Relaxed structures: P-3m1 MgBr2(0001) on P42/mnm SnO2(101)

9 cells of MgBr2(0001) on 4 of SnO2(101), with [2-1-10] along [1-2-1]; the film is strained by −0.1% and −4.3% in the plane and +1.8% along its normal. The learned potential PET-MAD placed the film on the substrate, for up to three pairs of terminations. DFT then relaxed up to 6 Å on each side of the interface, with the rest of the substrate held and the rest of the film rigid, and the same atoms of each slab alone.

The interface (54 Br, 27 Mg, 112 O and 56 Sn atoms), relaxed in r2SCAN+rVV10:
249
Lattice="9.5039 5.7317 0 -9.5039 5.7317 0 0 0 50.4" pbc="T T F"
O 0.876 0.989 7.08
O -3.257 3.851 7.079
O 1.494 3.852 7.079
O 6.246 3.852 7.079
O -3.876 6.72 7.08
O 0.876 6.72 7.08
O 5.628 6.72 7.08
O 1.494 9.583 7.079
Sn -2.557 2.227 7.952
Sn 2.195 2.227 7.952
Sn -4.57 5.092 7.953
Sn 0.182 5.092 7.953
Sn 4.934 5.092 7.953
Sn -2.557 7.959 7.952
Sn 2.195 7.959 7.952
Sn 0.182 10.824 7.953
O -0.911 3.379 8.653
O 3.84 3.379 8.653
O -6.218 6.245 8.651
O -1.466 6.245 8.651
O 3.286 6.245 8.651
O 8.038 6.245 8.651
O -0.912 9.11 8.653
O 3.84 9.11 8.653
O -3.297 2.027 9.834
O 1.455 2.027 9.834
O -3.832 4.892 9.835
O 0.92 4.892 9.835
O 5.672 4.892 9.835
O -3.297 7.759 9.834
O 1.455 7.759 9.834
O 0.92 10.623 9.835
Sn -4.784 3.222 10.56
Sn -0.032 3.222 10.56
Sn 4.72 3.222 10.56
Sn -7.097 6.088 10.559
Sn -2.345 6.088 10.559
Sn 2.407 6.088 10.559
Sn 7.159 6.088 10.559
Sn -0.032 8.953 10.56
O -0.927 1.568 11.38
O -6.204 4.433 11.379
O -1.452 4.433 11.379
O 3.3 4.433 11.379
O -5.679 7.3 11.38
O -0.927 7.3 11.38
O 3.825 7.299 11.38
O -1.452 10.165 11.379
O -3.828 3.098 12.408
O 0.924 3.098 12.408
O -8.052 5.964 12.408
O -3.299 5.964 12.408
O 1.452 5.964 12.408
O 6.204 5.964 12.408
O -3.828 8.829 12.408
O 0.924 8.829 12.408
Sn 0 1.436 13.22
Sn -7.128 4.302 13.22
Sn -2.376 4.302 13.22
Sn 2.376 4.302 13.22
Sn 7.128 4.302 13.22
Sn -4.752 7.168 13.22
Sn 0 7.168 13.22
Sn 4.752 7.168 13.22
O -1.452 2.64 14.032
O 3.3 2.64 14.032
O -5.675 5.506 14.032
O -0.924 5.506 14.032
O 3.828 5.506 14.032
O 8.58 5.506 14.032
O -1.452 8.372 14.032
O 3.299 8.372 14.032
O 0.924 1.306 15.065
O -3.3 4.172 15.065
O 1.452 4.172 15.065
O 6.204 4.172 15.065
O -3.828 7.037 15.065
O 0.924 7.037 15.065
O 5.675 7.037 15.065
O 1.452 9.903 15.065
Sn -2.376 2.51 15.877
Sn 2.376 2.51 15.877
Sn -4.752 5.376 15.877
Sn 0 5.376 15.877
Sn 4.752 5.376 15.877
Sn -2.376 8.242 15.877
Sn 2.376 8.242 15.877
Sn 0 11.107 15.877
O -5.676 3.714 16.689
O -0.924 3.714 16.689
O 3.828 3.714 16.689
O -6.204 6.58 16.689
O -1.452 6.58 16.689
O 3.3 6.58 16.689
O 8.052 6.58 16.689
O -0.923 9.446 16.689
O -3.299 2.38 17.722
O 1.452 2.38 17.722
O -8.58 5.246 17.722
O -3.828 5.246 17.722
O 0.923 5.246 17.722
O 5.676 5.246 17.722
O -3.3 8.111 17.722
O 1.452 8.111 17.722
Sn -4.752 3.584 18.534
Sn 0 3.584 18.534
Sn 4.752 3.584 18.534
Sn -7.128 6.45 18.534
Sn -2.376 6.45 18.534
Sn 2.376 6.45 18.534
Sn 7.128 6.45 18.534
Sn 0 9.316 18.534
O -0.924 1.922 19.346
O -6.204 4.788 19.346
O -1.452 4.788 19.346
O 3.3 4.788 19.346
O -5.676 7.654 19.346
O -0.923 7.654 19.346
O 3.828 7.654 19.346
O -1.452 10.52 19.346
O -3.828 3.456 20.377
O 0.921 3.458 20.377
O 5.677 3.459 20.377
O -8.052 6.321 20.376
O -3.295 6.325 20.377
O 1.451 6.326 20.378
O 6.207 6.322 20.38
O 0.921 9.189 20.379
Sn 0.029 1.793 21.19
Sn -7.157 4.661 21.191
Sn -2.404 4.663 21.191
Sn 2.341 4.666 21.191
Sn 7.1 4.661 21.195
Sn -4.72 7.531 21.189
Sn 0.028 7.53 21.196
Sn 4.785 7.528 21.193
O -1.456 2.988 21.923
O 3.292 2.992 21.913
O -5.662 5.85 21.908
O -0.919 5.857 21.928
O 3.828 5.86 21.929
O 8.586 5.851 21.928
O -1.459 8.72 21.933
O 3.296 8.718 21.924
O 0.904 1.647 23.092
O -3.279 4.509 23.096
O 1.462 4.516 23.102
O 6.218 4.514 23.105
O -3.845 7.379 23.098
O 0.909 7.378 23.11
O 5.664 7.374 23.105
O 1.471 10.238 23.102
Sn -2.195 2.796 23.799
Sn 2.54 2.799 23.784
Sn -4.919 5.665 23.784
Sn -0.183 5.673 23.809
Sn 4.574 5.66 23.802
Sn 9.34 5.66 23.804
Sn -2.209 8.536 23.814
Sn 2.558 8.527 23.802
O -5.622 4.042 24.649
O 3.874 4.02 24.647
O -6.271 6.886 24.611
O -1.466 1.18 24.665
O -0.893 4.047 24.669
O -1.509 6.905 24.672
O 3.269 6.907 24.682
O -0.885 9.772 24.668
Br 0.457 3.175 27.539
Br -2.783 5.084 27.495
Br 0.452 6.998 27.501
Br 6.706 7.022 27.537
Br -2.772 8.926 27.475
Br 0.457 10.858 27.517
Br 3.599 5.112 27.62
Br -5.894 7.014 27.635
Br 3.588 8.907 27.622
Mg -1.708 3.189 29.034
Mg 7.801 5.111 29.007
Mg -1.709 7.001 28.984
Mg 1.481 1.287 29.118
Mg 4.631 3.194 29.118
Mg -4.872 5.096 29.127
Mg 1.475 5.095 29.099
Mg 4.619 7.011 29.149
Mg 1.477 8.918 29.093
Br -0.68 8.919 30.534
Br -0.677 1.276 30.576
Br -3.803 3.195 30.634
Br -0.679 5.106 30.558
Br 5.715 5.09 30.617
Br -3.782 7.015 30.607
Br 2.504 3.197 30.66
Br -7.01 5.096 30.65
Br 2.481 7.008 30.659
Br 0.329 3.191 33.895
Br -2.839 5.102 33.895
Br 3.497 5.102 33.895
Br -6.007 7.013 33.895
Br 0.329 7.013 33.895
Br 6.665 7.013 33.895
Br -2.839 8.923 33.895
Br 3.497 8.923 33.895
Br 0.329 10.834 33.895
Mg 1.375 1.282 35.422
Mg -1.793 3.192 35.422
Mg 4.543 3.192 35.422
Mg -4.961 5.103 35.422
Mg 1.375 5.103 35.422
Mg 7.711 5.103 35.422
Mg -1.793 7.013 35.422
Mg 4.543 7.013 35.422
Mg 1.375 8.924 35.422
Br -0.748 1.281 36.948
Br -3.916 3.191 36.948
Br 2.42 3.191 36.948
Br -7.084 5.102 36.948
Br -0.748 5.102 36.948
Br 5.587 5.102 36.948
Br -3.916 7.012 36.948
Br 2.42 7.013 36.948
Br -0.748 8.923 36.948
Br 0.271 3.188 40.233
Br -2.897 5.099 40.233
Br 3.439 5.099 40.233
Br -6.065 7.009 40.233
Br 0.271 7.009 40.233
Br 6.607 7.009 40.233
Br -2.897 8.92 40.233
Br 3.439 8.92 40.233
Br 0.271 10.83 40.233
Mg 1.312 1.28 41.759
Mg -1.856 3.19 41.759
Mg 4.48 3.19 41.759
Mg -5.024 5.101 41.759
Mg 1.312 5.101 41.759
Mg 7.648 5.101 41.759
Mg -1.856 7.011 41.759
Mg 4.48 7.011 41.759
Mg 1.312 8.922 41.759
Br -0.814 1.278 43.292
Br -3.982 3.188 43.292
Br 2.354 3.188 43.292
Br -7.15 5.099 43.292
Br -0.814 5.099 43.292
Br 5.522 5.099 43.292
Br -3.982 7.009 43.292
Br 2.354 7.009 43.292
Br -0.814 8.92 43.292

The strained slab of P-3m1 MgBr2(0001) alone (54 Br and 27 Mg atoms), relaxed in r2SCAN+rVV10:
81
Lattice="9.5039 5.7317 0 -9.5039 5.7317 0 0 0 28.8" pbc="T T F"
Br 0.424 3.194 6.524
Br -2.746 5.103 6.525
Br 3.592 5.104 6.523
Br -5.912 7.015 6.523
Br 0.422 7.013 6.524
Br 6.756 7.016 6.526
Br -2.746 8.925 6.525
Br 3.59 8.924 6.523
Br 0.421 10.838 6.526
Mg 1.464 1.287 8.058
Mg -1.704 3.197 8.057
Mg 4.631 3.197 8.058
Mg -4.874 5.106 8.059
Mg 1.463 5.107 8.057
Mg 7.797 5.108 8.058
Mg -1.706 7.018 8.057
Mg 4.63 7.018 8.059
Mg 1.461 8.928 8.058
Br -0.661 1.284 9.585
Br -3.827 3.194 9.585
Br 2.507 3.195 9.585
Br -6.998 5.106 9.585
Br -0.661 5.105 9.585
Br 5.673 5.105 9.586
Br -3.83 7.015 9.584
Br 2.506 7.014 9.586
Br -0.666 8.926 9.586
Br 0.343 3.195 12.88
Br -2.825 5.105 12.88
Br 3.511 5.105 12.88
Br -5.993 7.016 12.88
Br 0.343 7.016 12.88
Br 6.679 7.016 12.88
Br -2.825 8.927 12.88
Br 3.511 8.927 12.88
Br 0.343 10.837 12.88
Mg 1.389 1.285 14.407
Mg -1.779 3.196 14.407
Mg 4.557 3.196 14.407
Mg -4.947 5.107 14.407
Mg 1.389 5.107 14.407
Mg 7.724 5.107 14.407
Mg -1.779 7.017 14.407
Mg 4.557 7.017 14.407
Mg 1.389 8.928 14.407
Br -0.735 1.284 15.933
Br -3.902 3.195 15.933
Br 2.433 3.195 15.933
Br -7.07 5.106 15.933
Br -0.734 5.105 15.933
Br 5.601 5.106 15.933
Br -3.902 7.016 15.933
Br 2.433 7.016 15.933
Br -0.734 8.927 15.933
Br 0.285 3.192 19.218
Br -2.883 5.102 19.218
Br 3.453 5.102 19.218
Br -6.051 7.013 19.218
Br 0.285 7.013 19.218
Br 6.621 7.013 19.218
Br -2.883 8.923 19.218
Br 3.453 8.923 19.218
Br 0.285 10.834 19.218
Mg 1.325 1.283 20.744
Mg -1.842 3.194 20.744
Mg 4.493 3.194 20.744
Mg -5.01 5.104 20.744
Mg 1.325 5.104 20.744
Mg 7.662 5.104 20.744
Mg -1.842 7.015 20.744
Mg 4.494 7.015 20.744
Mg 1.326 8.925 20.744
Br -0.8 1.281 22.277
Br -3.968 3.192 22.277
Br 2.368 3.192 22.277
Br -7.136 5.102 22.277
Br -0.8 5.102 22.277
Br 5.536 5.102 22.277
Br -3.968 7.013 22.277
Br 2.368 7.013 22.277
Br -0.8 8.924 22.277
